Relaxed crystal structures

YIrB (Pnma), relaxed in r2SCAN:
{"group": "Pnma", "cell": {"a": 6.533, "b": 3.7, "c": 8.214}, "sites": [["Y", "4c", 0.0276, 0.25, 0.1858], ["B", "4c", 0.3096, 0.25, 0.9298], ["Ir", "4c", 0.1544, 0.25, 0.5355]]}

YOsB (Pnma), no spin, relaxed in r2SCAN:
{"group": "Pnma", "cell": {"a": 6.512, "b": 3.938, "c": 8.317}, "sites": [["Y", "4c", 0.019, 0.25, 0.1778], ["B", "4c", 0.3116, 0.25, 0.9562], ["Os", "4c", 0.1431, 0.25, 0.5126]]}

YOsP (Pnma), relaxed in r2SCAN:
{"group": "Pnma", "cell": {"a": 6.647, "b": 4.089, "c": 7.53}, "sites": [["Y", "4c", 0.0132, 0.25, 0.1821], ["P", "4c", 0.2952, 0.25, 0.885], ["Os", "4c", 0.1513, 0.25, 0.56]]}

YReSi (Pnma), relaxed in r2SCAN:
{"group": "Pnma", "cell": {"a": 6.783, "b": 4.097, "c": 8.006}, "sites": [["Y", "4c", 0.0431, 0.25, 0.1606], ["Si", "4c", 0.2621, 0.25, 0.8497], ["Re", "4c", 0.1069, 0.25, 0.5313]]}

YOsAl (Pnma), no spin, relaxed in r2SCAN:
{"group": "Pnma", "cell": {"a": 7.221, "b": 4.5, "c": 7.088}, "sites": [["Y", "4c", -0.0211, 0.25, 0.1919], ["Al", "4c", 0.3125, 0.25, 0.8942], ["Os", "4c", 0.163, 0.25, 0.5647]]}

YIrBe (Pnma), relaxed in r2SCAN:
{"group": "Pnma", "cell": {"a": 6.783, "b": 4.091, "c": 7.262}, "sites": [["Y", "4c", 0.0014, 0.25, 0.1935], ["Ir", "4c", 0.3204, 0.25, 0.9309], ["Be", "4c", 0.1773, 0.25, 0.5863]]}

YPt2 (Cmcm), no spin, relaxed in r2SCAN:
{"group": "Cmcm", "cell": {"a": 4.369, "b": 9.461, "c": 5.581}, "sites": [["Y", "4c", 0, 0.3012, 0.25], ["Pt", "4a", 0, 0, 0], ["Pt", "4c", 0, 0.5991, 0.25]]}
